Monoclinic Ti4Zn2Al3Ga3 from first principles

Ti4Zn2Al3Ga3 was derived from Ti2ZnAl3 (Cmmm; itself a constructed crystal) by replacing 50% of the Al by Ga in an ordered pattern.

We optimised the atoms and lattice with plane-wave r2SCAN in our DFT code, keeping the symmetry. For comparison we relaxed it with the hybrid HSE06 (our DFT code) and the machine-learned potential PET-OMAD-S.

Computing times, on virtual CPUs of a shared AMD EPYC server
Method | k-points | One run
r2SCAN (our DFT code) | 6×6×5 | 2.1 min on 1 CPU
r2SCAN (GPAW) | 6×6×5 | not given
r2SCAN+D3(BJ)-ATM (our DFT code) | 6×6×5 | 3.8 min on 4 CPUs
HSE06 (our DFT code) | 6×6×5 | 2 min on 6 CPUs
HSE12s (our DFT code) | 6×6×5 | 4.4 min on 6 CPUs
PET-OMAD-S | n/a | under 1 s on 1 CPU
One run is the wall time to compute the 12-atom cell from scratch, at fixed geometry with those k-points, plus any analysis of its bands, orbitals and charges, which differs between methods.

HSE06 tends to make a metal's bands too wide and its moments too large, so a GGA is often nearer to measurement. The density of states is a broadened average over interpolated bands, and can be 20% or more from the value at the Fermi level itself.

The crystal is monoclinic (Cm). Its primitive cell in extended XYZ format, in Å:
12
Lattice="3.8211 0.0015 4.0026 -3.8211 -0.0015 4.0026 1.9082 -6.0163 0" pbc="T T T"
Ga 1.908 -6.009 0.008
Ga 1.908 -6.009 3.995
Ga -0.002 -2.115 6.004
Al 1.902 -3.947 2.001
Al 1.916 -3.953 6.004
Al -0.001 -2.057 2.001
Ti -1.911 -1.901 4.002
Ti 1.911 -1.9 4.003
Ti -0.002 -4.11 4
Ti 3.819 -4.109 4.005
Zn 0.004 -6.009 6.004
Zn 3.813 -6.013 6.004

At 0 K, PET-OMAD-S finds no imaginary vibration at the zone centre. Its r2SCAN energy of mixing from Ti2ZnAl3 and Ti2ZnGa3 in the Cmmm structure is −6 meV/atom.

Method | Formation energy (eV/atom) | Volume per atom (Å³) | Bulk modulus (GPa) | Density of states within 0.4 eV of E_F (states/eV per atom)
r2SCAN | −0.463 | 15.34 | n/a | 0.43
HSE06 | −0.462 | 15.43 | n/a | 0.32
PET-OMAD-S | −0.441 | 15.09 | 108 | n/a

It has no band gap in r2SCAN, and the states at the Fermi level are mainly Ti d. It has none in HSE06 or HSE12s either.